Relaxed surfaces of Zn14InGa3O20 (P21/m)

Miller indices refer to the conventional cell with roughly a = 5.6 Å, b = 6.5 Å, c = 24.4 Å, beta = 94.1°. A slab's termination, or an adsorbate's site, needn't be the most stable one. Unless it was free, the lattice is the bulk crystal's, which may come from another functional.

A (110) slab (18 Ga, 6 In, 120 O and 84 Zn atoms), relaxed in r2SCAN with the first 84 atoms held:
228
Lattice="8.5438 0 0 1.1389 24.5157 0 0 0 27.1949" pbc="T T F"
Zn 7.237 21.143 11.263
O 7.257 23.022 11.347
Zn 4.283 5.242 11.382
O 2.398 10.918 11.391
Ga 2.382 13.129 11.536
O 4.257 8.404 11.582
Zn 4.241 10.385 11.706
O 2.364 15.087 11.665
O 7.985 0.597 11.791
Zn 2.377 18.438 11.815
O 2.337 20.41 11.845
O 4.195 12.93 11.897
Zn 7.923 2.456 11.964
Zn 4.196 15.772 12.049
O 7.948 5.865 12.117
Zn 2.366 24.062 12.14
Zn 7.941 7.836 12.232
O 4.189 17.743 12.163
Zn 4.214 21.152 12.317
O 1.256 3.198 12.435
O 7.942 10.678 12.383
Zn 1.217 5.17 12.465
O 4.152 23.011 12.489
O 1.229 8.521 12.615
Zn 7.895 13.223 12.574
Ga 1.212 10.479 12.744
O 7.88 15.204 12.698
O 4.88 0.586 12.933
O 1.196 12.69 12.889
Zn 7.854 18.366 12.899
Zn 4.9 2.464 13.017
Zn 1.161 15.789 13.087
O 7.797 20.339 13.071
O 4.872 5.746 13.192
O 1.157 17.749 13.193
In 7.877 24.011 13.175
Zn 4.872 7.705 13.302
O 6.716 3.176 13.398
Zn 1.162 21.029 13.397
Zn 6.725 5.119 13.493
O 4.846 10.804 13.507
O 1.176 22.908 13.476
Ga 4.823 13.016 13.645
O 6.704 8.276 13.687
Zn 6.685 10.255 13.815
O 4.801 14.974 13.771
Zn 4.829 18.324 13.935
O 1.826 0.611 13.976
O 6.635 12.83 14.011
Ga 1.835 2.4 14.062
O 4.911 20.291 14.069
O 1.84 5.776 14.238
Zn 6.642 15.637 14.155
Zn 1.837 7.744 14.347
O 6.639 17.605 14.264
Zn 4.809 23.948 14.251
O 3.568 3.09 14.433
Ga 6.644 20.981 14.439
O 1.843 10.551 14.491
O 6.653 22.77 14.525
Zn 3.649 5.057 14.567
O 3.677 8.407 14.731
Zn 1.793 13.126 14.687
O 1.775 15.105 14.815
Ga 3.656 10.365 14.856
O 7.302 0.473 15.026
O 3.633 12.577 14.995
Zn 1.754 18.262 15.009
Zn 7.316 2.352 15.105
O 1.762 20.205 15.103
Zn 3.607 15.676 15.2
O 7.322 5.632 15.308
O 3.606 17.635 15.31
In 1.74 23.886 15.327
O 0.682 3.042 15.431
Zn 7.317 7.592 15.415
Zn 3.579 20.916 15.485
Zn 0.625 5.015 15.603
O 7.283 10.691 15.613
O 3.599 22.795 15.569
O 0.599 8.177 15.803
Ga 7.267 12.902 15.758
Zn 0.583 10.158 15.928
O 7.25 14.86 15.887
O 5.993 11.479 6.965
O 6.056 15.167 7.28
Ga 6.177 13.349 7.432
O 3.237 0.704 7.647
Zn 7.706 11.136 7.64
O 8.021 13.094 7.738
O 3.075 6.148 7.875
Zn 7.572 16.069 7.929
O 7.9 17.886 7.937
Zn 6.254 18.765 7.939
O 6.019 20.574 7.877
Zn 3.227 2.482 8.106
O 3.032 11.304 8.077
Zn 3.309 7.963 8.209
O 7.652 23.392 8.25
Zn 5.995 24.293 8.186
O 4.89 3.425 8.343
O 4.887 8.962 8.345
Zn 2.999 13.258 8.343
Ga 4.799 10.849 8.384
O 2.936 15.169 8.387
Zn 7.496 21.599 8.413
Zn 4.598 5.269 8.461
O 0.07 0.797 8.703
O 4.934 13.034 8.734
Zn 4.723 15.771 8.702
O 4.848 17.791 8.913
O 2.912 20.488 8.941
O 8.541 6.212 9.007
Zn 3.157 18.642 8.973
In 2.976 24.304 9.014
Zn 0.155 2.556 9.149
Zn 1.745 5.453 9.138
O 8.482 10.418 9.135
O 1.876 3.441 9.17
Zn 4.721 21.218 9.16
Zn 8.654 8.073 9.324
O 4.722 23.109 9.332
O 1.962 8.595 9.446
Zn 1.909 10.607 9.481
Ga 8.521 13.5 9.453
O 8.457 15.351 9.547
Zn 8.561 18.542 9.641
O 5.505 0.888 9.848
O 1.67 12.976 9.838
Zn 1.874 15.822 9.828
O 8.557 20.531 9.833
Ga 5.576 2.682 9.889
Zn 8.496 24.217 9.921
O 5.485 6.051 9.994
Zn 5.448 8.066 10.028
O 1.798 17.787 10.032
O 7.293 3.388 10.232
O 5.504 10.854 10.221
Ga 1.753 21.197 10.188
O 1.751 22.998 10.244
Zn 7.345 5.431 10.27
Zn 5.511 13.309 10.533
O 7.252 8.611 10.577
Ga 7.297 10.57 10.621
O 5.44 15.333 10.563
O 7.4 12.743 10.708
O 2.441 0.758 10.839
Zn 5.437 18.451 10.79
O 5.416 20.399 10.928
Zn 2.49 2.653 10.954
Zn 7.223 15.955 11.02
O 2.432 5.836 11.052
O 7.304 17.909 11.07
In 5.4 24.113 11.145
Zn 2.446 7.809 11.208
O 4.382 3.278 11.253
O 4.328 0.362 16.035
Zn 7.269 18.083 16.05
O 7.161 20.127 16.048
Zn 4.328 2.256 16.12
O 9.088 12.776 16.199
Zn 7.22 23.847 16.24
O 4.256 5.728 16.323
Zn 9.085 15.439 16.306
O 9.1 17.481 16.41
Zn 8.977 20.859 16.408
Zn 4.271 7.736 16.537
O 6.138 3.012 16.587
O 4.298 10.375 16.572
Zn 6.051 5.028 16.666
O 8.973 22.73 16.67
O 6.152 8.287 16.93
Zn 4.151 12.908 16.891
O 4.16 14.931 16.941
Ga 6.093 10.226 16.988
O 6.037 12.518 17.047
O 1.209 0.329 17.205
Zn 4.203 18.026 17.173
Zn 1.256 2.24 17.252
O 1.285 5.724 17.344
O 4.102 20.086 17.29
Zn 6.009 15.335 17.438
O 6.04 17.389 17.439
O 3.073 2.922 17.52
In 4.217 23.841 17.452
Zn 5.98 20.785 17.598
Zn 3.049 4.905 17.7
Zn 1.175 7.709 17.661
O 1.131 10.52 17.696
O 6.04 22.684 17.708
Ga 1.219 12.618 18.014
O 3.06 8.296 18.109
Zn 3.039 10.291 18.071
O 1.16 14.624 18.136
O 6.886 0.563 18.17
Zn 2.841 15.539 18.179
Ga 2.778 20.907 18.246
Ga 6.819 2.397 18.289
O 6.838 5.608 18.349
O 3.01 12.281 18.295
Zn 1.199 18.001 18.28
O 1.161 20.069 18.279
Zn 1.102 23.7 18.337
Zn 8.545 4.857 18.422
O 8.538 2.988 18.499
O 2.984 17.379 18.486
O 2.88 22.589 18.691
O 6.529 10.539 18.758
Zn 6.745 7.593 18.855
Zn 6.755 12.613 18.896
Ga 8.352 10.235 18.99
Zn 6.957 18.141 18.985
Zn 4.009 2.259 19.075
O 8.504 8.408 19.059
O 6.61 14.515 19.091
Zn 8.249 15.37 19.24
O 6.754 19.979 19.17
O 3.873 0.37 19.258
Zn 8.273 21.044 19.346
In 6.775 23.868 19.304
O 8.605 12.094 19.408
O 5.643 3.106 19.527
O 3.485 5.281 19.493
Zn 3.799 7.183 19.473
O 8.48 17.206 19.507
Zn 5.429 5.09 19.719
O 8.47 22.823 19.794
O 5.514 7.066 20.203

A (21-1) slab (24 Ga, 8 In, 160 O and 112 Zn atoms), relaxed in r2SCAN with the first 117 atoms held:
304
Lattice="14.0789 0 0 6.6206 24.4995 0 0 0 24.9656" pbc="T T F"
O 13.298 17.969 10.544
In 11.422 24.217 10.535
O 2.956 5.973 10.573
Zn 2.952 7.934 10.648
O 17.008 11.039 10.73
Zn 13.271 21.253 10.667
O 4.85 3.383 10.793
Zn 4.816 5.364 10.791
Ga 17 13.254 10.789
O 16.991 15.215 10.838
O 13.285 23.131 10.764
O 4.8 8.53 10.879
Zn 4.79 10.514 10.936
O 4.762 13.067 10.972
Zn 16.993 18.565 11.003
O 8.545 0.732 11.092
Zn 8.507 2.599 11.078
Zn 4.763 15.911 11.086
O 16.933 20.533 11.142
O 8.522 6.007 11.248
O 18.837 17.884 11.154
Zn 16.99 24.195 11.201
O 10.427 3.359 11.26
Zn 8.518 7.981 11.316
Zn 18.853 21.292 11.324
O 18.815 23.16 11.311
Zn 10.366 5.326 11.399
O 8.518 10.825 11.43
Zn 8.49 13.377 11.466
O 8.481 15.361 11.523
O 14.075 0.76 11.638
O 10.369 8.676 11.564
Ga 10.36 10.638 11.614
Zn 8.465 18.528 11.611
O 8.43 20.508 11.609
Zn 14.089 2.638 11.735
O 10.352 12.852 11.672
Zn 10.329 15.957 11.755
O 10.325 17.918 11.829
O 14.062 5.922 11.858
Zn 14.063 7.883 11.931
Zn 10.338 21.203 11.935
In 8.479 24.174 11.867
O 1.845 3.36 11.982
O 14.049 10.988 12.009
O 10.345 23.081 12.035
Zn 1.85 5.304 12.071
Ga 14.033 13.203 12.071
O 14.019 15.164 12.123
O 15.917 8.465 12.167
Zn 15.905 10.447 12.219
O 5.545 0.815 12.297
O 15.875 13.03 12.251
Zn 14.041 18.515 12.279
Ga 5.55 2.604 12.38
Zn 15.879 15.838 12.371
O 15.877 17.807 12.445
O 14.127 20.485 12.355
O 5.553 5.983 12.521
Zn 14.025 24.145 12.483
O 7.303 3.305 12.611
Zn 5.551 7.952 12.595
Ga 15.88 21.186 12.585
Zn 7.389 5.275 12.686
O 5.555 10.76 12.715
Zn 5.525 13.342 12.746
O 15.886 22.974 12.669
O 7.411 8.625 12.843
O 5.513 15.325 12.799
O 11.085 0.709 12.931
Ga 7.397 10.587 12.895
Zn 5.501 18.486 12.895
Zn 11.092 2.587 13.03
O 7.381 12.802 12.956
Zn 7.367 15.907 13.035
O 19.585 20.43 12.983
O 11.105 5.872 13.136
O 7.368 17.867 13.108
In 19.572 24.115 13.098
Zn 11.101 7.833 13.211
Zn 7.342 21.152 13.231
O 11.078 10.937 13.294
O 7.355 23.03 13.327
O 13 3.281 13.356
Zn 12.965 5.262 13.355
O 12.949 8.429 13.443
Ga 11.07 13.152 13.352
O 11.061 15.114 13.401
Zn 12.94 10.413 13.5
O 12.912 12.965 13.535
Zn 2.577 2.498 13.641
Zn 12.912 15.809 13.649
Zn 11.064 18.464 13.567
O 2.615 0.63 13.655
O 12.908 17.783 13.717
O 11.004 20.431 13.705
O 4.497 3.257 13.824
O 2.593 5.906 13.812
Zn 11.061 24.094 13.765
Zn 2.588 7.879 13.88
Zn 12.923 21.191 13.888
O 12.886 23.058 13.874
Zn 4.437 5.225 13.963
O 16.668 10.723 13.994
Zn 16.64 13.276 14.029
O 4.439 8.575 14.128
O 16.63 15.26 14.086
O 8.145 0.659 14.202
Ga 4.43 10.536 14.177
O 4.423 12.751 14.235
Zn 16.614 18.426 14.175
O 16.58 20.407 14.173
Zn 8.159 2.537 14.298
Zn 4.399 15.856 14.318
O 8.133 5.821 14.422
O 18.474 17.817 14.393
In 16.629 24.072 14.431
O 2.943 1.093 7.063
O 3.329 6.41 7.445
O 3.262 11.161 7.527
O 17.353 15.169 7.541
Ga 3.468 2.616 7.597
Zn 17.534 13.276 7.585
O 4.99 3.572 7.692
Zn 3.554 8.258 7.683
O 5.251 9.088 7.679
O 5.372 12.805 7.708
O 9.027 0.812 7.778
Zn 4.857 5.445 7.855
Ga 5.072 10.923 7.888
O 8.659 11.374 7.94
O 8.903 6.156 8.001
Zn 4.85 16.007 8.038
O 5.159 17.856 7.989
O 17.372 20.531 8.015
Zn 17.576 18.693 8.096
O 19.113 23.28 8.134
Zn 9.086 2.626 8.21
Zn 9.131 8.014 8.247
O 10.733 8.944 8.205
O 8.875 15.058 8.189
In 17.4 24.31 8.192
O 10.785 3.512 8.329
Zn 10.559 10.865 8.315
Ga 8.981 13.186 8.308
O 10.803 12.865 8.365
Zn 18.933 21.472 8.41
Zn 10.531 5.391 8.478
Zn 2.309 0.001 8.586
O 0.48 0.742 8.631
O 10.665 17.87 8.601
Zn 2.133 5.552 8.734
O 14.431 6.216 8.697
Zn 10.437 16 8.662
Zn 9.007 18.693 8.726
O 8.743 20.546 8.696
O 2.251 3.543 8.758
O 14.383 11.133 8.807
Zn 14.659 2.517 8.885
Zn 14.369 13.314 8.922
O 14.333 15.227 8.885
O 10.454 23.281 8.882
Zn 14.571 8.054 8.974
O 16.299 8.892 8.962
Ga 16.215 10.894 8.994
Zn 16.163 15.76 8.979
O 16.293 12.982 9.119
Zn 10.39 21.487 9.062
O 6.037 0.88 9.18
Zn 6.011 2.751 9.164
O 16.26 17.819 9.243
O 14.344 20.54 9.231
O 5.927 6.116 9.302
Zn 5.968 8.151 9.304
Zn 14.576 18.709 9.327
Zn 16.102 21.241 9.274
In 14.403 24.323 9.347
O 7.833 3.482 9.402
Zn 7.781 5.494 9.435
Zn 7.852 10.647 9.539
O 5.942 11.089 9.535
Ga 5.904 13.212 9.468
O 5.84 15.203 9.515
O 16.177 23.151 9.47
O 7.829 8.621 9.56
Zn 5.933 18.49 9.636
O 7.724 13.179 9.738
Zn 7.742 15.741 9.696
O 11.481 0.959 9.814
Ga 11.557 2.763 9.837
O 5.917 20.527 9.81
Zn 20.062 24.19 9.837
Zn 11.47 8.309 9.9
O 7.737 17.795 9.886
O 11.474 6.185 9.959
Ga 7.659 21.239 10.018
O 13.292 3.446 10.051
Zn 13.317 5.488 10.062
Zn 11.402 13.409 10.092
O 11.478 10.757 10.16
O 11.424 15.406 10.216
O 7.631 23.011 10.224
O 13.376 8.777 10.269
Ga 13.324 10.791 10.292
Zn 13.321 15.92 10.346
Zn 11.45 18.538 10.253
O 11.415 20.515 10.44
O 2.969 0.884 10.452
Zn 2.985 2.766 10.528
O 13.236 12.893 10.451
Zn 18.458 21.031 14.395
O 8.195 10.9 14.524
O 10.013 3.246 14.559
Zn 8.1 7.877 14.603
Zn 9.982 5.277 14.691
Ga 8.108 12.993 14.668
O 8.066 15.018 14.698
O 18.414 22.923 14.674
O 10.003 8.368 14.762
O 9.955 13.047 14.816
O 13.663 0.741 14.887
Ga 13.75 2.559 14.942
Zn 10.032 10.369 14.865
Zn 8.128 18.248 14.884
O 8.177 20.315 14.911
O 9.973 17.605 15.027
O 13.693 5.975 15.096
Zn 9.977 15.452 15.062
Ga 9.909 21.01 15.122
Zn 8.074 24.058 15.08
O 1.402 3.234 15.176
O 13.709 10.609 15.233
O 9.931 22.818 15.207
Zn 15.509 5.303 15.313
Zn 13.686 8.053 15.259
O 15.485 12.718 15.438
Zn 13.569 13.135 15.418
O 13.598 15.179 15.416
O 5.209 0.666 15.514
O 15.587 8.582 15.46
Ga 15.53 10.575 15.495
Zn 13.631 18.286 15.511
Zn 5.3 2.597 15.646
Zn 6.87 5.06 15.632
Zn 15.461 15.617 15.649
O 13.631 20.35 15.587
In 13.579 24.018 15.583
O 5.182 5.945 15.738
O 15.493 17.693 15.663
O 7.097 3.216 15.766
Zn 15.441 20.994 15.781
Zn 10.993 2.369 15.948
O 5.138 10.814 15.853
Zn 5.265 8.016 15.973
Zn 7.057 10.463 16.037
Ga 5.214 12.896 15.967
O 5.13 14.922 16.013
Zn 6.883 15.706 16.003
Zn 6.918 21.247 16.041
O 7.094 8.551 16.084
O 15.417 22.978 16.06
Zn 12.434 5.092 16.243
O 7.044 12.682 16.158
Zn 5.236 18.165 16.21
O 19.282 20.251 16.229
Zn 19.364 23.946 16.201
O 10.888 0.523 16.294
O 12.665 3.208 16.303
Zn 10.992 7.767 16.305
O 7.022 17.56 16.285
O 10.762 5.886 16.377
O 6.928 23.01 16.415
Zn 10.906 18.389 16.499
Zn 2.485 2.313 16.556
O 10.625 10.92 16.598
Ga 12.445 10.597 16.653
Zn 10.874 12.922 16.65
Zn 12.303 15.783 16.728
O 10.668 20.282 16.654
O 2.289 0.501 16.85
O 12.549 8.72 16.776
O 10.703 14.853 16.78
Zn 12.342 21.181 16.766
In 10.64 23.997 16.796
Zn 3.855 5.09 16.871
Zn 2.5 7.767 16.922
O 4.046 3.243 16.966
O 2.187 5.914 16.983
O 12.769 12.412 17.026
O 12.546 17.651 16.984
Ga 16.363 12.876 17.075
Zn 16.554 18.311 17.105
O 12.433 23.009 17.185
O 16.067 10.991 17.255
O 16.18 14.72 17.297
Zn 17.882 15.532 17.292
O 16.489 20.227 17.272
Ga 18.086 21.049 17.338
Zn 16.725 23.596 17.307
O 4.077 8.607 17.42
Zn 3.892 10.502 17.368
O 4.091 12.651 17.439
O 18.106 17.403 17.544
O 18.22 22.695 17.943

A (010) slab (12 Ga, 4 In, 80 O and 56 Zn atoms), relaxed in r2SCAN with the first 76 atoms held:
152
Lattice="5.5907 0 0 1.7404 24.4804 0 0 0 25.7325" pbc="T T F"
O 1.796 20.818 10.4
Zn 0 0 10.487
O 1.834 1.081 10.473
Zn 1.86 2.961 10.469
Zn 5.567 5.634 10.493
O 1.843 6.248 10.491
Zn 1.839 8.21 10.488
O 5.598 8.987 10.483
Ga 5.568 10.95 10.486
O 1.793 11.315 10.483
O 5.538 13.165 10.49
Ga 1.763 13.531 10.488
O 1.733 15.493 10.49
Zn 5.492 16.271 10.485
O 5.488 18.233 10.482
Zn 1.764 18.847 10.48
Zn 5.472 21.519 10.504
O 5.497 23.399 10.5
O 5.535 3.662 10.573
O 4.639 1.162 12.102
Ga 4.653 2.953 12.102
O 2.891 3.668 12.102
Zn 2.804 5.647 12.102
O 4.66 6.334 12.102
Zn 4.656 8.305 12.102
O 2.764 8.815 12.102
Zn 2.74 10.8 12.102
O 4.666 11.116 12.102
O 2.669 13.351 12.102
Zn 4.589 13.697 12.102
O 4.561 15.68 12.102
Zn 2.67 16.197 12.102
O 2.659 18.172 12.102
Zn 4.529 18.843 12.102
O 4.542 20.788 12.102
Zn 2.699 21.584 12.102
O 2.603 23.45 12.102
In 4.508 24.476 12.102
O 5.535 3.662 13.631
Zn 0 0 13.717
O 1.834 1.081 13.73
Zn 1.86 2.961 13.734
Zn 5.567 5.634 13.71
O 1.843 6.248 13.712
Zn 1.839 8.21 13.715
O 5.598 8.987 13.721
Ga 5.568 10.95 13.718
O 1.793 11.315 13.721
O 5.538 13.165 13.713
Ga 1.763 13.531 13.716
O 1.733 15.493 13.713
Zn 5.492 16.271 13.719
O 5.488 18.233 13.721
Zn 1.764 18.847 13.724
Zn 5.472 21.519 13.7
O 5.497 23.399 13.704
O 1.796 20.818 13.803
In 2.823 0.005 15.332
O 4.728 1.031 15.332
Zn 4.632 2.896 15.332
O 2.789 3.692 15.332
Zn 2.802 5.638 15.332
O 4.672 6.308 15.332
Zn 4.661 8.283 15.332
O 2.77 8.801 15.332
Zn 2.742 10.783 15.332
O 4.662 11.129 15.332
O 2.665 13.365 15.332
Zn 4.591 13.681 15.332
O 4.567 15.666 15.332
Zn 2.675 16.176 15.332
O 2.671 18.146 15.332
Zn 4.527 18.833 15.332
O 4.44 20.812 15.332
Ga 2.678 21.528 15.332
O 2.692 23.318 15.332
O 1.933 11.528 7.107
O 5.396 12.97 7.086
O 1.748 15.233 7.139
O 5.578 9.267 7.175
O 5.494 18.057 7.244
O 1.638 0.962 7.274
O 1.829 6.443 7.268
Ga 5.704 11.089 7.33
Ga 1.621 13.403 7.32
O 5.723 23.494 7.257
O 5.501 3.751 7.365
Zn 1.575 8.265 7.425
Zn 5.743 16.213 7.403
Zn 5.805 5.547 7.535
O 1.79 20.733 7.485
Zn 0.011 0.005 7.559
Zn 1.498 2.764 7.564
Zn 1.536 18.889 7.555
Zn 5.739 21.716 7.583
In 2.824 0.026 8.789
Zn 4.524 2.979 8.841
O 2.692 3.727 8.842
Zn 2.818 5.699 8.787
Zn 4.624 8.422 8.788
O 2.731 8.918 8.833
Zn 2.74 10.902 8.802
Zn 4.595 13.549 8.803
O 4.612 15.566 8.823
Zn 2.703 15.994 8.783
Zn 4.511 18.718 8.799
O 4.506 20.749 8.833
O 4.662 6.428 8.874
O 4.667 11.176 8.902
O 2.654 13.378 8.895
O 2.671 18.022 8.863
Ga 2.758 21.465 8.887
O 2.764 23.255 8.925
O 4.663 1.101 8.983
O 1.788 1.135 16.925
Zn 1.744 3.059 16.899
O 1.836 6.356 16.938
O 1.756 11.218 16.892
O 5.581 13.21 16.889
O 5.473 18.144 16.942
O 1.826 20.811 16.866
Zn 1.772 24.42 16.891
Zn 5.571 5.851 17.039
O 5.528 9 16.98
Ga 5.524 11.043 17.014
Ga 1.805 13.468 17.017
O 1.789 15.474 16.981
Zn 1.736 18.697 17.007
Zn 5.532 21.446 16.983
O 5.558 23.393 16.997
O 5.464 3.699 17.065
Zn 1.834 8.481 17.069
Zn 5.495 16.057 17.07
Ga 4.31 2.885 18.229
Zn 2.982 5.709 18.309
Zn 4.318 18.883 18.312
Zn 2.947 21.669 18.287
In 2.751 0.02 18.439
O 2.786 3.793 18.45
Zn 4.39 8.403 18.43
Zn 2.952 16.134 18.402
O 2.684 18.022 18.537
O 4.556 20.74 18.49
O 4.638 6.49 18.59
Zn 2.813 11.066 18.579
O 4.746 11.358 18.632
O 2.574 13.1 18.626
Zn 4.503 13.41 18.57
O 4.624 15.361 18.644
O 2.738 23.49 18.583
O 4.417 1.194 18.725
O 2.688 9.105 18.681
